Relaxed structures from a DFT study of a Si dangling bond (backed by three Si) near the interface of Al2O3/SiO2 on Si(001)

They can include metastable forms and reference structures, such as a clean host or a free molecule. Learned potentials proposed many of the starting structures, and made any amorphous part.

A periodic cell (Al84H7O238Si236, charge +1), relaxed in HSE06:
565
Lattice="10.8885 10.8885 0 -10.8885 10.8885 0 -0.3053 0.1939 35.7492" pbc="T T T"
Si -3.811 7.096 0.082
Si 7.071 7.091 0.095
Si 1.006 6.608 0.267
Si 1.057 17.463 0.279
Si -1.657 9.396 0.389
Si 9.237 9.37 0.398
Si -4.267 12.021 0.422
Si 6.608 12.041 0.432
Si -1.078 4.29 0.519
Si 3.608 14.46 0.542
Si -1.044 15.171 0.526
Si -6.57 9.947 0.552
Si 4.313 9.966 0.558
Si -8.963 12.627 0.635
Si 2.002 12.695 0.625
Si 3.493 3.526 0.959
Si -5.411 8.163 1.54
Si 5.487 8.188 1.541
Si -2.734 5.539 1.601
Si 2.692 5.566 1.618
Si -0.013 8.244 1.645
Si 2.687 16.334 1.612
Si -2.712 16.427 1.595
Si -0.007 19.096 1.64
Si 5.441 13.62 1.74
Si 0.11 2.719 1.756
Si -2.734 10.912 1.793
Si 8.143 10.895 1.774
Si -5.393 13.623 1.786
Si 0.163 13.629 1.77
Si -8.034 11.01 2.02
Si 2.872 11.05 2.02
Si -6.783 6.818 2.928
Si -4.061 4.159 2.99
Si -1.353 6.859 3.03
Si 4.14 6.864 2.962
Si -1.29 12.284 3.047
Si -4.025 15.075 3.019
Si -1.358 17.748 3.048
Si -1.318 1.366 3.051
Si 1.452 4.092 3.113
Si -9.526 9.538 3.064
Si -4.09 9.492 3.064
Si 6.79 9.51 3.08
Si 1.382 9.572 3.055
Si 1.417 15.047 3.146
Si -6.674 12.328 3.325
Si 4.234 12.361 3.321
Si -2.678 2.782 4.363
Si -5.426 5.5 4.368
Si 0.027 5.5 4.406
Si -8.118 8.17 4.367
Si -2.689 8.197 4.431
Si 2.771 8.201 4.379
Si -10.863 10.913 4.434
Si 0.03 10.923 4.434
Si -2.662 13.67 4.38
Si -5.419 16.394 4.385
Si -0.002 16.384 4.437
Si -2.699 19.092 4.433
Si -5.338 10.856 4.525
Si 5.535 10.88 4.528
Si 2.785 13.725 4.531
Si -8.092 13.699 4.555
Si -1.32 4.11 5.765
Si -4.063 6.839 5.762
Si 1.417 6.843 5.753
Si -6.785 9.527 5.796
Si 4.112 9.544 5.81
Si -1.332 9.569 5.786
Si -9.501 12.285 5.8
Si -3.98 12.291 5.784
Si 1.396 12.301 5.791
Si 6.908 12.294 5.788
Si -1.336 15.01 5.799
Si -6.734 15.072 5.84
Si 4.15 15.072 5.834
Si -4.061 17.738 5.779
Si 1.401 17.73 5.762
Si -1.336 20.455 5.794
Si -2.686 5.49 7.118
Si 0.047 8.201 7.115
Si -8.133 10.919 7.139
Si 2.751 10.932 7.141
Si -5.368 13.646 7.126
Si 5.519 13.653 7.122
Si -2.702 16.379 7.142
Si 0.047 19.093 7.123
Si 0.04 2.765 7.161
Si 2.757 5.516 7.17
Si -5.404 8.188 7.161
Si 5.48 8.194 7.17
Si -2.657 10.936 7.169
Si 8.23 10.94 7.172
Si 0.041 13.653 7.164
Si 2.755 16.405 7.168
Si -1.3 1.393 8.528
Si -4.042 4.135 8.485
Si 1.405 4.138 8.525
Si -1.312 6.847 8.483
Si -6.781 6.86 8.532
Si 4.107 6.86 8.537
Si -9.485 9.552 8.49
Si -4.034 9.566 8.512
Si 1.405 9.552 8.484
Si 6.854 9.57 8.517
Si -6.749 12.291 8.471
Si -1.3 12.28 8.527
Si 4.141 12.297 8.472
Si -4.053 15.022 8.499
Si 1.406 15.027 8.527
Si -1.314 17.738 8.49
Si -2.671 2.793 9.825
Si -2.672 13.678 9.826
Si -5.428 5.473 9.859
Si 0.043 5.52 9.884
Si -8.14 8.218 9.888
Si -2.653 8.204 9.871
Si 2.746 8.219 9.888
Si -10.828 10.889 9.859
Si -5.434 10.91 9.851
Si 0.058 10.884 9.856
Si 5.453 10.914 9.853
Si -8.076 13.666 9.851
Si 2.813 13.667 9.852
Si -5.436 16.36 9.869
Si 0.043 16.408 9.886
Si -2.654 19.095 9.876
Si -9.422 12.249 11.139
Si 1.467 12.245 11.136
Si -4.065 12.322 11.122
Si 6.824 12.326 11.122
Si -1.331 4.145 11.205
Si -4.061 6.837 11.182
Si -1.331 15.032 11.205
Si -4.062 17.726 11.184
Si 1.401 6.882 11.284
Si -1.256 9.52 11.266
Si -6.785 9.552 11.257
Si 4.103 9.553 11.257
Si -6.781 15.044 11.291
Si 4.113 15.046 11.286
Si 1.401 17.77 11.284
Si -1.256 20.412 11.267
Si 0.128 2.754 12.415
Si -2.679 10.981 12.416
Si 8.209 10.984 12.417
Si 0.128 13.639 12.413
Si -2.736 5.493 12.562
Si -5.416 8.152 12.582
Si 5.472 8.153 12.583
Si -8.149 10.925 12.607
Si 2.738 10.923 12.607
Si -5.364 13.65 12.56
Si 5.526 13.653 12.56
Si -2.736 16.381 12.562
Si 2.729 5.534 12.689
Si 2.732 16.422 12.685
Si 0.09 8.188 12.759
Si 0.09 19.078 12.758
Si -1.28 1.453 13.7
Si -4.022 9.631 13.745
Si 6.867 9.632 13.746
Si -1.279 12.339 13.698
Si 1.295 4.095 13.931
Si -6.763 12.315 13.875
Si 4.126 12.316 13.872
Si 1.297 14.981 13.928
Si -4.018 4.096 13.976
Si -1.378 6.738 14.008
Si -4.018 14.982 13.973
Si -1.378 17.627 14.008
Si -6.727 6.842 14.101
Si 4.162 6.842 14.102
Si -9.432 9.644 14.15
Si 1.458 9.642 14.153
Si -2.217 3.07 15.088
Si -2.494 8.514 15.083
Si -5.481 10.818 15.11
Si 5.408 10.82 15.109
Si -2.216 13.958 15.086
Si -2.494 19.403 15.085
Si -0.544 4.869 15.21
Si -0.322 10.841 15.219
Si 10.566 10.843 15.219
Si -7.966 13.848 15.177
Si 2.923 13.847 15.177
Si -0.542 15.756 15.206
Si -7.706 8.567 15.412
Si 3.186 8.565 15.418
O -1.27 9.533 15.359
Si -5.637 16.007 15.358
Si 5.249 16.009 15.361
O -1.27 20.422 15.358
O -6.505 9.641 15.594
O 4.383 9.644 15.594
O -6.862 14.967 15.591
O 4.026 14.967 15.592
H -4.834 11.424 16.299
H 6.054 11.427 16.298
O -2.589 13.122 16.466
O 8.299 13.121 16.467
H -0.15 5.19 16.609
O -3.151 8.338 16.571
O 7.738 8.34 16.574
O -8.556 13.267 16.582
O 2.335 13.264 16.581
H -0.148 16.076 16.605
O -0.451 0.666 16.69
O -0.451 11.554 16.69
O -5.115 5.375 16.877
O -5.108 16.26 16.872
O -8.03 8.21 16.99
O 2.873 8.204 16.997
Si -1.699 12.231 17.505
Si 9.19 12.231 17.505
O -3.007 6.242 18.044
Si -2.797 7.823 18.036
O -3.005 17.131 18.045
Si -2.796 18.712 18.038
O -7.062 10.409 18.23
O 3.83 10.406 18.232
Si -8.31 13.274 18.169
Si 2.58 13.271 18.169
Si -4.383 5.426 18.307
O -2.567 11.175 18.343
O 8.323 11.173 18.344
Si -4.381 16.313 18.304
Si -7.663 8.913 18.399
Si 3.232 8.911 18.407
O -1.07 2.438 18.514
O -6.742 12.896 18.536
O 4.149 12.894 18.536
O -1.069 13.328 18.513
O -1.309 8.05 18.627
O -1.307 18.939 18.628
O 2.311 3.837 18.854
O -9.262 12.186 18.879
O 1.629 12.183 18.879
O 2.313 14.723 18.854
O -3.953 4.021 18.979
O -3.95 14.909 18.978
O -3.805 8.66 19.11
O 7.086 8.658 19.116
O 1.832 9.048 19.233
O -9.06 9.054 19.232
Si -6.564 11.489 19.305
Si 4.327 11.488 19.307
O -6.706 8.215 19.434
O -5.173 6.164 19.459
O 5.711 6.162 19.451
O 4.188 8.222 19.451
Al -3.285 10.36 19.681
Al 7.605 10.36 19.683
O -5.058 11.125 19.877
O 5.833 11.124 19.88
Al -5.17 7.772 20.026
Al 5.724 7.764 20.032
Si -0.936 2.718 20.072
Si -0.935 13.607 20.072
O 0.104 3.914 20.287
Si -1.212 8.018 20.256
O 0.106 14.802 20.287
Si -1.209 18.907 20.257
Si 1.719 4.031 20.354
Si 1.721 14.918 20.354
Si -3.818 3.795 20.575
O -1.716 9.546 20.614
O 9.176 9.547 20.616
Al -9.352 11.908 20.573
Al 1.537 11.906 20.573
Si -3.816 14.683 20.575
O -7.404 11.585 20.74
O 3.486 11.584 20.741
O -0.343 1.329 20.816
O -2.345 3.096 20.752
Si 1.56 8.776 20.772
O -0.343 12.216 20.814
O -2.344 13.985 20.753
Si 1.561 19.665 20.77
O -1.968 6.801 20.908
O 0.262 7.882 20.865
O -1.966 17.69 20.908
O 0.265 18.768 20.864
O 2.169 5.411 20.965
O -4.98 13.696 21.045
O 5.908 13.695 21.047
O 2.174 16.297 20.964
O 2.145 2.662 21.244
O 2.146 13.548 21.244
O -3.092 11.355 21.277
O 7.798 11.353 21.28
Al -4.655 12.057 21.408
Al 6.235 12.056 21.411
O -9.509 10.267 21.497
O 1.381 10.267 21.497
Al -1.407 10.977 21.64
Al 9.483 10.976 21.643
O -3.727 5.028 21.657
O 6.011 8.131 21.69
O -4.889 8.164 21.676
O -3.728 15.918 21.655
O 2.539 8.152 21.921
O 2.544 19.041 21.917
Al -2.076 5.614 22.159
Al 2.872 6.385 22.177
Al -7.346 12.803 22.234
Al 3.544 12.8 22.234
Al -2.077 16.504 22.16
Al 2.874 17.274 22.175
O 4.494 5.827 22.527
O 4.496 16.717 22.529
O -5.752 12.024 22.781
O 5.138 12.022 22.783
O -1.018 4.515 22.9
O -1.018 15.406 22.9
Al -4.609 5.893 23.093
Al -8.548 9.92 23.062
Al 2.342 9.916 23.064
Al -4.612 16.789 23.088
Al -5.325 8.643 23.234
Al 5.566 8.639 23.238
O -0.906 10.881 23.247
O 9.983 10.882 23.25
O -8.296 11.702 23.38
O 2.595 11.699 23.382
O 3.348 14.038 23.548
O -2.817 6.407 23.567
O -6.864 9.523 23.588
O 4.028 9.52 23.58
O -7.539 14.04 23.55
O -2.82 17.298 23.567
O 2.338 5.828 23.783
O 2.335 16.715 23.78
Al 4 4.755 23.94
Al 3.999 15.641 23.938
O -4.497 10 24.097
O 6.391 9.997 24.1
O -5.021 15.397 24.092
O 5.868 15.391 24.092
Al -5.965 11.002 24.178
Al 4.921 10.998 24.178
O 0.499 2.453 24.259
O -5.064 7.275 24.265
O 5.821 7.273 24.273
O 0.498 13.341 24.256
Al -0.768 3.734 24.384
Al -0.77 14.621 24.382
Al -0.712 1.149 24.492
O -0.144 7.516 24.482
Al -0.712 12.037 24.488
Al -8.688 13.066 24.524
Al 2.2 13.065 24.523
O -0.148 18.403 24.479
O -9.233 9.411 24.614
O 1.66 9.409 24.619
Al -1.875 7.193 24.801
Al 1.039 17.156 24.846
Al -1.877 18.08 24.804
O -1.928 2.362 24.917
Al 1.045 6.27 24.851
O -1.929 13.249 24.913
O -2.048 8.932 25.029
O -2.049 19.819 25.033
Al -0.135 9.253 25.24
Al -0.136 20.14 25.24
O -0.052 4.96 25.429
O -0.058 15.847 25.431
Al -3.555 9.623 25.538
Al 7.332 9.621 25.543
Al -7.733 9.375 25.647
O 4.087 4.702 25.718
Al 3.152 9.372 25.662
O -11.009 11.032 25.737
O -0.119 11.033 25.734
O 4.086 15.587 25.715
O 4.158 10.946 25.761
O -6.729 10.952 25.759
Al -4.972 15.123 25.827
Al 5.915 15.12 25.828
O 3.775 7.75 25.931
O -7.116 7.75 25.915
Al -5.468 7.2 25.993
Al 5.422 7.199 26
O -5.111 13.192 25.989
O 5.777 13.188 25.99
Al -3.256 13.011 26.223
Al 7.632 13.009 26.225
O -8.228 13.062 26.23
O 2.661 13.06 26.229
O -3.181 11.119 26.317
O 7.707 11.118 26.32
O -3.295 3.916 26.408
O -3.293 14.806 26.402
O 1.506 6.536 26.54
O -2.034 6.74 26.526
O 1.497 17.428 26.535
O -2.034 17.627 26.53
O -4.639 8.665 26.62
O 6.251 8.663 26.627
O -4.601 5.85 26.711
O -4.603 16.737 26.721
Al -6.569 12.59 26.83
Al 4.319 12.588 26.831
O -0.15 9.06 27.051
O -0.149 19.944 27.051
Al 0.28 5.342 27.213
Al 0.276 16.232 27.214
Al 3.314 4.684 27.262
Al -2.909 5.38 27.324
O -8.382 9.2 27.308
O 2.504 9.196 27.322
Al 3.315 15.572 27.259
Al -2.911 16.267 27.327
Al 2.65 7.434 27.547
Al -10.716 10.978 27.475
Al 0.171 10.982 27.472
Al 2.647 18.326 27.53
O 1.639 4.209 27.581
O 1.638 15.1 27.576
O -0.06 2.055 27.716
Al -1.286 7.923 27.735
O -0.061 12.948 27.709
Al -1.288 18.811 27.738
O -1.236 4.511 27.825
O -1.242 15.402 27.832
Al 1.66 2.401 27.887
Al 1.66 13.291 27.883
O 3.901 6.178 27.99
O -2.781 12.785 27.966
O 8.109 12.783 27.968
O -6.713 14.194 28.003
O 4.176 14.194 28
O 3.902 17.074 27.97
Al -2.763 10.956 28.066
Al 8.124 10.955 28.069
O -9.121 11.454 28.076
O 1.765 11.455 28.075
O -2.702 8.898 28.244
O 8.185 8.891 28.253
Al -1.424 2.856 28.43
Al 6.406 8.747 28.435
Al -4.481 8.752 28.425
O -6.526 11.586 28.412
O 4.36 11.584 28.415
Al -1.424 13.743 28.432
O -0.316 6.612 28.496
Al -7.848 10.343 28.482
Al 3.035 10.344 28.492
O -0.319 17.5 28.502
O -1.11 10.844 28.722
O 9.778 10.831 28.72
O -6.245 9.02 28.876
O 4.644 9.016 28.886
O -4.218 10.706 29.001
O 6.668 10.705 29.002
O -2.804 5.751 29.339
O -4.846 7.129 29.423
O 6.041 7.127 29.445
O 2.32 7.228 29.424
O -2.811 16.629 29.365
O 2.32 18.122 29.406
O 2.263 2.718 29.706
Al -0.989 5.291 29.663
Al -6.758 6.71 29.686
Al 4.127 6.701 29.71
Si -5.419 11.574 29.709
Si 5.468 11.573 29.712
O 2.261 13.606 29.697
Al -0.996 16.177 29.67
Al -6.849 14.137 29.77
Al 4.038 14.139 29.77
O -1.531 3.545 30.051
O -1.526 14.425 30.056
O -8.049 9.873 30.194
O 2.841 9.874 30.204
O -5.53 13.078 30.23
O 5.357 13.079 30.228
O 0.801 15.715 30.241
O 0.802 4.828 30.254
Si -0.933 10.748 30.366
Si 9.947 10.742 30.365
O 4.102 15.889 30.441
O 4.096 4.986 30.471
Si -3.774 6.472 30.462
Si -6.567 9.224 30.503
Si 4.323 9.223 30.511
Si -3.781 17.354 30.488
Al 1.231 6.673 30.729
O -1.193 9.207 30.712
O -10.33 11.062 30.694
O 0.567 11.067 30.696
Al 1.227 17.559 30.705
O -1.21 20.095 30.725
O -5.74 10.539 30.942
O 5.15 10.54 30.946
O 8.925 11.798 30.937
Si 1.38 14.321 30.947
Si 1.371 3.427 30.953
O -0.621 6.63 31.003
O -1.952 11.796 30.955
O -0.616 17.52 31.007
O -6.546 7.804 31.167
O 4.339 7.806 31.183
O -3.021 7.635 31.286
O -3.016 18.499 31.323
Al -1.466 2.494 31.471
Al -9.178 10.131 31.498
Al 1.712 10.132 31.507
Al -1.452 13.383 31.481
Si -1.473 7.902 31.578
Si -1.468 18.787 31.596
O -4.313 5.602 31.726
O -4.359 16.497 31.748
O 0.247 2.667 31.751
O 0.262 13.566 31.758
O 2.661 3.603 31.978
Si 3.362 5.063 32.019
O 2.245 6.159 32.039
O 1.196 8.46 31.961
O 2.689 14.505 31.95
Si 3.371 15.976 31.989
O 2.236 17.051 32.016
O 1.201 19.36 31.968
O -2.592 2.875 32.669
O 2.583 10.95 32.731
O -8.293 10.96 32.709
O -2.581 13.772 32.677
O -1.063 8.058 33.138
O 4.453 16.21 33.131
O 4.427 5.245 33.194
O -1.048 18.95 33.151
Si -4.85 5.561 33.286
Si -4.876 16.438 33.314
Si 0.506 8.388 33.455
Si 0.522 19.28 33.469
O 0.626 9.891 34.029
O 0.644 20.795 34.032
Si -3.159 3.127 34.102
O -4.267 4.296 34.059
Si -3.143 14.021 34.112
O -4.25 15.191 34.083
Si -8.871 10.789 34.174
Si 1.994 10.784 34.196
O -4.578 6.8 34.32
O 6.266 6.794 34.343
O 1.127 7.366 34.541
O 1.149 18.268 34.554
O -3.883 12.758 34.815
O 7.017 12.753 34.819
O -9.269 12.201 34.868
O 1.563 12.174 34.893
H 3.649 14.881 34.873
O -1.936 3.617 35.035
O -7.863 9.855 35.043
H -1.45 10.329 34.973
H 9.451 10.306 34.986
O 3.002 9.848 35.066
O -1.927 14.483 35.06
O 7.867 8.449 35.566
O -3.021 8.465 35.573
O -0.342 5.603 35.684
O -5.724 11.156 35.729
O 5.164 11.157 35.717
O -0.338 16.495 35.664
